Relaxed structures: P21/m HfS3(001) on Pn-3m Cu2O(110)

4 cells of HfS3(001) on 3 of Cu2O(110), with [010] along [1-11]; the film is strained by +2.2% and +1.9% in the plane and −1.0% along its normal. The learned potential PET-MAD placed the film on the substrate, for up to three pairs of terminations. DFT then relaxed up to 6 Å on each side of the interface, with the rest of the substrate held and the rest of the film rigid, and the same atoms of each slab alone.

The interface (96 Cu, 24 Hf, 48 O and 72 S atoms), relaxed in r2SCAN+rVV10:
240
Lattice="4.2398 5.996 0 -8.4796 5.996 0 0 0 61.44" pbc="T T F"
Cu -2.422 3.002 6.718
Cu 1.818 3.002 6.718
Cu -2.422 8.998 6.718
O -4.191 3.002 7.37
O 0.049 3.002 7.37
O -6.235 6.001 7.4
O -1.995 6.001 7.4
O 2.245 6.001 7.4
O -4.191 8.998 7.37
Cu -0.877 1.411 7.529
Cu -5.115 4.595 7.533
Cu -0.875 4.595 7.533
Cu -5.117 7.407 7.529
Cu -0.877 7.407 7.529
Cu -5.115 10.591 7.533
Cu -7.337 6.001 8.847
Cu -3.097 6.001 8.847
Cu 1.143 6.001 8.847
Cu -3.316 2.997 9.033
Cu 0.923 2.997 9.033
Cu -3.316 8.993 9.033
O -8.429 6.001 10.347
O -4.189 6.001 10.347
O 0.05 6.001 10.347
Cu -1 1.518 10.39
O -2.087 3.004 10.413
Cu -5.236 4.486 10.384
Cu -0.996 4.486 10.384
Cu -5.24 7.514 10.39
Cu -1 7.514 10.39
O -6.327 9 10.413
O -2.087 9 10.413
Cu -5.236 10.482 10.384
Cu -3.18 2.998 11.868
Cu 1.06 2.998 11.868
Cu -7.42 5.996 11.868
Cu -3.18 5.996 11.868
Cu 1.06 5.996 11.868
Cu -3.18 8.994 11.868
Cu -1.06 1.499 13.368
O -4.24 2.998 13.368
O 0 2.998 13.368
Cu -5.3 4.497 13.368
Cu -1.06 4.497 13.368
Cu 3.18 4.497 13.368
O -6.36 5.996 13.368
O -2.12 5.996 13.368
O 2.12 5.996 13.368
Cu -5.3 7.495 13.368
Cu -1.06 7.495 13.368
O -4.24 8.994 13.368
Cu -3.18 2.998 14.867
Cu 1.06 2.998 14.867
Cu -7.42 5.996 14.867
Cu -3.18 5.996 14.867
Cu 1.06 5.996 14.867
Cu -3.18 8.994 14.867
O 0 0 16.366
Cu -1.06 1.499 16.366
O -2.12 2.998 16.366
O 2.12 2.998 16.366
Cu -5.3 4.497 16.366
Cu -1.06 4.497 16.366
Cu 3.18 4.497 16.366
O -4.24 5.996 16.366
O 0 5.996 16.366
Cu -5.3 7.495 16.366
Cu -1.06 7.495 16.366
O -2.12 8.994 16.366
Cu -3.18 2.998 17.864
Cu 1.06 2.998 17.864
Cu -7.42 5.996 17.864
Cu -3.18 5.996 17.864
Cu 1.06 5.996 17.864
Cu -3.18 8.994 17.864
Cu -1.06 1.499 19.364
O -4.24 2.998 19.364
O 0 2.998 19.364
Cu -5.3 4.497 19.364
Cu -1.06 4.497 19.364
Cu 3.18 4.497 19.364
O -6.36 5.996 19.364
O -2.12 5.996 19.364
O 2.12 5.996 19.364
Cu -5.3 7.495 19.364
Cu -1.06 7.495 19.364
O -4.24 8.994 19.364
Cu -3.18 2.998 20.863
Cu 1.06 2.998 20.863
Cu -7.42 5.996 20.863
Cu -3.18 5.996 20.863
Cu 1.06 5.996 20.863
Cu -3.18 8.994 20.863
O 0 0 22.361
Cu -1.06 1.499 22.361
O -2.12 2.998 22.361
O 2.12 2.998 22.361
Cu -5.3 4.497 22.361
Cu -1.06 4.497 22.361
Cu 3.18 4.497 22.361
O -4.24 5.996 22.361
O 0 5.996 22.361
Cu -5.3 7.495 22.361
Cu -1.06 7.495 22.361
O -2.12 8.994 22.361
Cu -3.18 2.998 23.86
Cu 1.06 2.998 23.86
Cu -7.42 5.996 23.86
Cu -3.18 5.996 23.86
Cu 1.06 5.996 23.86
Cu -3.18 8.994 23.86
Cu -1.064 1.462 25.32
O -4.238 3.034 25.347
O -0.023 2.974 25.328
Cu -5.278 4.547 25.339
Cu -1.08 4.482 25.338
O 2.132 5.945 25.335
O -6.352 6.039 25.346
O -2.113 6.007 25.345
Cu -1.044 7.511 25.327
Cu -5.263 10.458 25.336
Cu -5.263 7.517 25.36
O -4.163 8.988 25.408
Cu -7.563 5.963 26.739
Cu 0.957 5.912 26.754
Cu 0.954 2.936 26.89
Cu -3.18 2.96 26.86
Cu -3.159 6.085 26.862
Cu -3.01 9.1 26.852
Cu -1.202 4.346 28.146
Cu -0.917 7.597 28.054
Cu -1.252 1.343 28.236
Cu 3.002 4.334 28.19
O 4.065 5.836 28.228
O -0.189 5.896 28.198
Cu -5.164 4.716 28.31
Cu -5.41 7.549 28.25
O -1.906 9.154 28.325
O -2.224 2.861 28.389
O 1.889 2.915 28.443
O -4.118 6.245 28.42
Cu -3.103 7.74 29.226
Cu -7.062 6.014 29.261
Cu 1.179 5.555 29.447
S -0.113 1.973 31.332
S -2.632 3.749 31.328
S -4.373 4.895 31.301
S 2.007 5.003 31.323
S -6.893 6.715 31.292
S -0.553 6.79 31.285
S -2.347 7.917 31.327
S -4.775 9.752 31.284
Hf 1.807 2.853 32.842
Hf -2.458 5.822 32.844
Hf -0.324 8.852 32.844
Hf 3.925 5.861 32.863
S -0.319 4.346 33.725
S -4.571 7.34 33.725
S 1.797 7.344 33.73
S -2.445 10.341 33.728
S 0.753 1.354 34.674
S -3.508 4.338 34.683
S 2.852 4.349 34.672
S -1.39 7.34 34.667
Hf -1.385 2.845 35.563
Hf -5.624 5.843 35.563
Hf 0.735 5.843 35.563
Hf -3.504 8.841 35.563
S 0.516 3.742 37.093
S -1.167 4.957 37.089
S -3.724 6.74 37.093
S 2.636 6.74 37.093
S -5.407 7.955 37.089
S 0.953 7.955 37.089
S -1.604 9.738 37.093
S -3.287 10.953 37.089
S 0.592 1.433 40.134
S -1.093 2.645 40.148
S -3.648 4.431 40.134
S 2.712 4.431 40.134
S -5.333 5.643 40.148
S 1.027 5.643 40.148
S -1.528 7.429 40.134
S -3.213 8.641 40.148
Hf 0.813 3.535 41.672
Hf -3.427 6.533 41.672
Hf 2.933 6.533 41.672
Hf -1.307 9.531 41.672
S -1.304 5.036 42.561
S -5.544 8.034 42.561
S 0.816 8.034 42.561
S -3.424 11.032 42.561
S -0.245 2.036 43.501
S -4.485 5.034 43.501
S 1.875 5.034 43.501
S -2.365 8.032 43.501
Hf -2.365 3.538 44.392
Hf -6.605 6.536 44.392
Hf -0.245 6.536 44.392
Hf -4.485 9.534 44.392
S -0.465 4.435 45.923
S -2.148 5.651 45.919
S -4.705 7.433 45.923
S 1.655 7.433 45.923
S -6.388 8.649 45.919
S -0.028 8.649 45.919
S -2.585 10.431 45.923
S -4.268 11.647 45.919
S -0.389 2.127 48.964
S -2.073 3.339 48.978
S -4.628 5.124 48.964
S 1.731 5.124 48.964
S -6.313 6.337 48.978
S 0.046 6.337 48.978
S -2.508 8.122 48.964
S -4.193 9.335 48.978
Hf -0.167 4.228 50.502
Hf -4.407 7.226 50.502
Hf 1.952 7.226 50.502
Hf -2.287 10.224 50.502
S -2.286 5.725 51.385
S -6.526 8.723 51.385
S -0.166 8.723 51.385
S -4.406 11.721 51.385
S -1.226 2.728 52.323
S -5.466 5.726 52.323
S 0.894 5.726 52.323
S -3.346 8.724 52.323
Hf -3.349 4.23 53.209
Hf -7.589 7.228 53.209
Hf -1.229 7.228 53.209
Hf -5.469 10.226 53.209
S 1.103 3.336 54.733
S -1.447 5.13 54.744
S -3.137 6.334 54.733
S 3.223 6.334 54.733
S -5.687 8.128 54.744
S 0.673 8.128 54.744
S -1.017 9.332 54.733
S -3.567 11.126 54.744

The strained slab of P21/m HfS3(001) alone (24 Hf and 72 S atoms), relaxed in r2SCAN+rVV10:
96
Lattice="4.2398 5.996 0 -8.4796 5.996 0 0 0 38.4" pbc="T T F"
S -0.064 1.933 7.48
S -2.605 3.729 7.475
S -4.304 4.93 7.479
S 2.056 4.931 7.48
S -6.845 6.727 7.476
S -0.485 6.727 7.475
S -2.184 7.928 7.479
S -4.725 9.725 7.476
Hf 1.847 2.83 9.012
Hf -2.393 5.828 9.011
Hf 3.967 5.828 9.012
Hf -0.273 8.826 9.011
S -0.273 4.328 9.9
S -4.512 7.326 9.9
S 1.847 7.326 9.9
S -2.392 10.324 9.9
S 0.788 1.331 10.843
S -3.452 4.329 10.843
S 2.908 4.329 10.843
S -1.332 7.326 10.843
Hf -1.333 2.828 11.732
Hf -5.573 5.826 11.732
Hf 0.787 5.826 11.732
Hf -3.453 8.824 11.732
S 0.567 3.725 13.263
S -1.116 4.941 13.259
S -3.672 6.723 13.263
S 2.687 6.723 13.263
S -5.356 7.939 13.259
S 1.004 7.939 13.259
S -1.553 9.721 13.263
S -3.236 10.937 13.259
S 0.644 1.416 16.304
S -1.041 2.628 16.318
S -3.596 4.414 16.304
S 2.763 4.414 16.304
S -5.281 5.626 16.318
S 1.079 5.626 16.318
S -1.476 7.412 16.304
S -3.161 8.624 16.318
Hf 0.865 3.518 17.841
Hf -3.375 6.516 17.841
Hf 2.985 6.516 17.841
Hf -1.255 9.514 17.841
S -1.252 5.019 18.73
S -5.492 8.018 18.73
S 0.868 8.018 18.73
S -3.372 11.015 18.73
S -0.193 2.019 19.671
S -4.433 5.017 19.671
S 1.927 5.017 19.671
S -2.313 8.015 19.671
Hf -2.313 3.521 20.562
Hf -6.553 6.519 20.562
Hf -0.194 6.519 20.562
Hf -4.433 9.517 20.562
S -0.413 4.419 22.093
S -2.096 5.634 22.089
S -4.653 7.417 22.093
S 1.707 7.417 22.093
S -6.336 8.632 22.089
S 0.023 8.632 22.089
S -2.533 10.414 22.093
S -4.216 11.63 22.089
S -0.337 2.11 25.134
S -2.022 3.322 25.148
S -4.577 5.107 25.134
S 1.783 5.107 25.134
S -6.262 6.32 25.148
S 0.098 6.32 25.148
S -2.457 8.105 25.134
S -4.142 9.318 25.148
Hf -0.116 4.211 26.671
Hf -4.356 7.209 26.671
Hf 2.004 7.209 26.671
Hf -2.236 10.207 26.671
S -2.234 5.708 27.554
S -6.474 8.707 27.554
S -0.114 8.707 27.554
S -4.354 11.704 27.554
S -1.174 2.711 28.492
S -5.414 5.709 28.492
S 0.945 5.709 28.492
S -3.294 8.707 28.492
Hf -3.297 4.213 29.379
Hf -7.537 7.211 29.379
Hf -1.177 7.211 29.379
Hf -5.417 10.209 29.379
S 1.154 3.32 30.902
S -1.396 5.113 30.913
S -3.086 6.317 30.902
S 3.274 6.317 30.902
S -5.635 8.111 30.913
S 0.724 8.111 30.913
S -0.966 9.316 30.902
S -3.515 11.109 30.913
